Relaxed surfaces of BaAu2 (P6/mmm)

Miller indices refer to the conventional cell with roughly a = 4.8 Å, c = 4.1 Å. A slab's termination, or an adsorbate's site, needn't be the most stable one. Unless it was free, the lattice is the bulk crystal's, which may come from another functional.

A (10-11) slab (10 Au and 5 Ba atoms), relaxed in r2SCAN+rVV10:
15
Lattice="4.8203 0 0 2.4101 5.8615 0 0 0 28.4986" pbc="T T F"
Au 2.41 0.55 8.134
Ba 4.82 2.842 8.404
Au 2.41 5.276 8.861
Au 2.41 3.287 10.797
Ba 4.82 5.739 11.336
Au 4.82 2.327 11.772
Au 4.82 0.385 13.764
Ba 2.41 2.804 14.249
Au 4.82 5.223 14.734
Au 4.82 3.281 16.727
Ba 2.41 5.73 17.163
Au 2.41 2.321 17.702
Au 2.41 0.331 19.638
Ba 4.82 2.766 20.095
Au 2.41 5.058 20.365

A (11-22) slab (40 Au and 20 Ba atoms), relaxed in r2SCAN+rVV10:
60
Lattice="6.3377 0 0 0 16.698 0 0 0 31.4478" pbc="T T F"
Ba 2.005 12.523 7.957
Au 5.298 11.14 8.217
Au 5.298 13.907 8.217
Au 3.213 9.774 9.445
Au 3.213 15.273 9.445
Ba 0.008 0.025 9.474
Ba 0.008 8.324 9.474
Au 3.259 1.317 9.745
Au 3.259 7.032 9.745
Au 1.276 11.122 10.934
Au 1.276 13.925 10.934
Au 1.308 2.799 11.05
Ba 4.446 4.174 11.006
Au 1.308 5.55 11.05
Ba 4.477 12.523 11.136
Au 5.793 1.383 12.556
Au 5.793 6.966 12.556
Ba 2.653 8.398 12.625
Au 5.847 9.745 12.573
Au 5.847 15.302 12.573
Ba 2.653 16.649 12.625
Au 3.975 2.786 14.116
Au 3.975 5.563 14.116
Ba 0.902 12.523 14.087
Ba 0.801 4.174 14.16
Au 4.099 11.125 14.251
Au 4.099 13.922 14.251
Ba 5.343 0.045 15.724
Au 2.174 1.4 15.724
Au 2.174 6.949 15.724
Ba 5.343 8.304 15.724
Au 2.174 9.746 15.724
Au 2.174 15.301 15.724
Au 0.249 11.125 17.197
Au 0.249 13.922 17.197
Au 0.373 2.786 17.331
Ba 3.547 4.174 17.288
Au 0.373 5.563 17.331
Ba 3.446 12.523 17.361
Ba 1.695 8.398 18.822
Ba 1.695 16.649 18.822
Au 4.893 1.383 18.892
Au 4.893 6.966 18.892
Au 4.839 9.745 18.875
Au 4.839 15.302 18.875
Ba 6.209 12.523 20.312
Au 3.04 2.799 20.398
Ba 6.24 4.174 20.442
Au 3.04 5.55 20.398
Au 3.072 11.122 20.514
Au 3.072 13.925 20.514
Au 1.089 1.317 21.702
Au 1.089 7.032 21.702
Ba 4.34 0.025 21.974
Ba 4.34 8.324 21.974
Au 1.135 9.774 22.003
Au 1.135 15.273 22.003
Au 5.387 11.14 23.231
Au 5.387 13.907 23.231
Ba 2.343 12.523 23.49

A (20-21) slab (18 Au and 9 Ba atoms), relaxed in r2SCAN+rVV10:
27
Lattice="4.8203 0 0 2.4101 9.2276 0 0 0 31.3121" pbc="T T F"
Au 4.82 0.462 7.94
Ba 4.82 7.281 8.309
Au 2.41 5.084 8.716
Au 4.82 4.232 9.765
Ba 2.41 1.816 9.993
Au 2.41 8.51 10.449
Au 4.82 7.938 11.635
Ba 2.41 5.447 11.97
Au 4.82 2.952 12.23
Au 2.41 2.326 13.437
Ba 2.41 9.116 13.789
Au 4.82 6.674 14.119
Au 2.41 6.002 15.363
Ba 4.82 3.562 15.656
Au 2.41 1.122 15.949
Au 4.82 0.45 17.193
Ba 4.82 7.235 17.523
Au 2.41 4.799 17.875
Au 4.82 4.172 19.082
Ba 2.41 1.677 19.342
Au 2.41 8.414 19.677
Au 4.82 7.842 20.863
Ba 2.41 5.309 21.319
Au 4.82 2.892 21.547
Au 2.41 2.041 22.596
Ba 2.41 9.071 23.003
Au 4.82 6.662 23.372

A (10-12) slab (16 Au and 8 Ba atoms), relaxed in r2SCAN+rVV10:
24
Lattice="4.8203 0 0 0 9.3079 0 0 0 29.9481" pbc="T T F"
Au 0 7.827 8.195
Ba 0 1.781 8.648
Au 0 5.187 9.205
Au 2.41 3.895 9.661
Ba 2.41 7.306 10.296
Au 2.41 1.433 10.955
Au 0 0.221 11.602
Ba 0 3.633 12.189
Au 0 7.025 12.814
Au 2.41 5.778 13.427
Ba 2.41 9.184 14.053
Au 2.41 3.293 14.669
Au 0 2.058 15.28
Ba 0 5.474 15.895
Au 0 8.88 16.521
Au 2.41 7.633 17.134
Ba 2.41 1.718 17.759
Au 2.41 5.129 18.346
Au 0 3.918 18.993
Ba 0 7.352 19.653
Au 0 1.455 20.287
Au 2.41 0.163 20.743
Ba 2.41 3.57 21.3
Au 2.41 6.831 21.753
